Relaxed surfaces of YPtIn4 (Cmcm)

Miller indices refer to the conventional cell with roughly a = 4.5 Å, b = 16.5 Å, c = 7.7 Å. A slab's termination, or an adsorbate's site, needn't be the most stable one. Unless it was free, the lattice is the bulk crystal's, which may come from another functional.

A (112) slab (32 In, 8 Pt and 8 Y atoms), relaxed in r2SCAN:
48
Lattice="8.4764 0 0 -2.2904 11.4535 0 0 0 25.4459" pbc="T T F"
In 3.186 11.127 7.577
In 4.325 4.841 7.86
Pt 4.286 2.142 8.038
In 6.944 2.471 8.039
In 7.335 5.549 8.391
In 1.783 6.548 8.518
Y 4.736 8.092 8.471
In -0.59 8.623 8.491
In 6.086 11.218 8.483
In 2.801 0.174 9.035
Y 1.528 3.18 8.956
Pt 1.991 9.232 9.136
In 4.496 2.921 10.532
Pt 3.049 5.32 10.653
In 5.714 5.797 11.032
Y 3.528 11.355 10.99
In 3.267 8.052 11.181
In 7.334 3.12 11.275
In 0.47 0.484 11.41
In 6.198 8.848 11.353
In 0.582 9.716 11.481
Y 0.302 6.433 11.681
Pt 3.113 1.02 11.893
In 1.722 3.484 12.115
In 3.319 6 13.33
Pt 1.927 8.463 13.553
Y 4.739 3.05 13.765
In 4.571 9 14.036
In 2.169 11.221 13.965
In 7.319 0.635 14.093
In 6.183 6.363 14.171
In 1.774 1.431 14.265
In -0.673 3.687 14.414
Y -0.778 9.582 14.456
Pt 1.991 4.164 14.793
In 0.545 6.562 14.914
Pt 3.049 0.251 16.31
In 2.24 9.31 16.411
Y 3.512 6.304 16.49
In 3.258 2.936 16.928
In 5.631 0.86 16.955
Y 0.305 1.392 16.975
In 5.141 9.719 16.963
In 6.182 3.935 17.055
In 6.574 7.012 17.407
Pt 0.754 7.341 17.408
In 0.716 4.642 17.586
In -0.435 9.81 17.869

A (010) slab (16 In, 4 Pt and 4 Y atoms), relaxed in r2SCAN with the first 9 atoms held:
24
Lattice="4.4062 0 0 0 7.6661 0 0 0 30.5997" pbc="T T F"
In 2.203 5.75 12.693
In 0 0 13.729
In 0 3.833 13.729
In 2.203 1.917 14.765
Y 2.203 5.75 15.835
In 0 0.384 16.696
In 0 3.449 16.696
Pt 2.203 1.917 17.493
Pt 0 5.75 18.15
Y 0 5.75 7.985
In 2.203 0.424 8.306
In 2.203 3.409 8.306
Pt 0 1.917 9.285
Pt 2.203 5.75 10.006
In 0 4.173 10.761
In 0 7.326 10.761
Y 2.203 1.917 11.579
In 2.203 4.228 18.992
In 2.203 7.271 18.992
Y 0 1.917 19.708
In 0 5.75 21.042
In 2.203 0.143 22.022
In 2.203 3.69 22.022
In 0 1.917 23.288

A (150) slab (32 In, 8 Pt and 8 Y atoms), relaxed in r2SCAN:
48
Lattice="7.6661 0 0 0 13.7236 0 0 0 25.0246" pbc="T T F"
In 1.917 5.963 7.929
Pt 1.917 10.932 8.097
In 0.339 8.705 8.171
In 3.494 8.705 8.171
In 0.187 3.307 8.363
In 3.646 3.307 8.363
In 4.326 11.927 8.52
In 7.174 11.927 8.52
Y 1.917 0.313 8.564
In 5.75 1.061 8.734
Y 5.75 6.476 9.033
Pt 5.75 9.642 9.405
Pt 1.917 7.404 10.41
Y 1.917 10.708 10.804
In 1.917 2.394 10.861
In 0.381 5.161 10.877
In 3.452 5.161 10.877
In 3.891 0.003 11.181
In 7.608 0.003 11.181
In 4.207 8.419 11.363
In 7.292 8.419 11.363
In 5.75 11.309 11.545
Y 5.75 2.976 11.666
Pt 5.75 6.13 11.994
Pt 1.917 4.057 13.031
Y 1.917 7.211 13.358
In 1.917 12.601 13.479
In 0.374 1.768 13.662
In 3.459 1.768 13.662
In 0.058 10.184 13.844
In 3.775 10.184 13.844
In 4.214 5.026 14.148
In 7.285 5.026 14.148
In 5.75 7.793 14.163
Y 5.75 13.203 14.221
Pt 5.75 2.782 14.615
Pt 1.917 0.545 15.619
Y 1.917 3.711 15.991
In 1.917 9.126 16.29
Y 5.75 9.874 16.461
In 0.492 11.984 16.505
In 3.341 11.984 16.505
In 4.02 6.88 16.662
In 7.479 6.88 16.662
In 4.172 1.482 16.854
In 7.327 1.482 16.854
Pt 5.75 12.978 16.927
In 5.75 4.224 17.096

A (100) slab (40 In, 10 Pt and 10 Y atoms), relaxed in r2SCAN:
60
Lattice="7.6661 0 0 0 16.3702 0 0 0 24.1124" pbc="T T F"
In 5.75 7.036 7.327
In 1.917 9.334 7.327
In 0.395 3.024 7.403
In 3.438 3.024 7.403
In 4.228 13.346 7.403
In 7.271 13.346 7.403
In 0 0 7.669
In 3.833 0 7.669
Pt 5.75 4.376 7.839
Pt 1.917 11.994 7.839
Y 1.917 5.997 7.893
Y 5.75 10.373 7.893
In 0 8.185 9.649
In 3.833 8.185 9.649
In 1.917 1.12 9.744
In 5.75 15.25 9.744
Y 5.75 2.155 9.794
Y 1.917 14.216 9.794
Pt 1.917 3.827 9.907
In 4.225 5.237 9.893
In 7.274 5.237 9.893
In 0.392 11.133 9.893
In 3.441 11.133 9.893
Pt 5.75 12.544 9.907
In 0 0 12.056
In 3.833 0 12.056
In 0.375 2.932 12.056
In 3.458 2.932 12.056
Pt 5.75 4.407 12.056
Y 1.917 6.095 12.056
In 5.75 7.167 12.056
In 1.917 9.203 12.056
Y 5.75 10.275 12.056
Pt 1.917 11.963 12.056
In 4.208 13.439 12.056
In 7.291 13.439 12.056
Pt 1.917 3.827 14.206
In 4.225 5.237 14.219
In 7.274 5.237 14.219
In 0.392 11.133 14.219
In 3.441 11.133 14.219
Pt 5.75 12.544 14.206
Y 5.75 2.155 14.319
Y 1.917 14.216 14.319
In 1.917 1.12 14.368
In 5.75 15.25 14.368
In 0 8.185 14.463
In 3.833 8.185 14.463
Y 1.917 5.997 16.22
Y 5.75 10.373 16.22
Pt 5.75 4.376 16.273
Pt 1.917 11.994 16.273
In 0 0 16.443
In 3.833 0 16.443
In 0.395 3.024 16.709
In 3.438 3.024 16.709
In 4.228 13.346 16.709
In 7.271 13.346 16.709
In 5.75 7.036 16.786
In 1.917 9.334 16.786
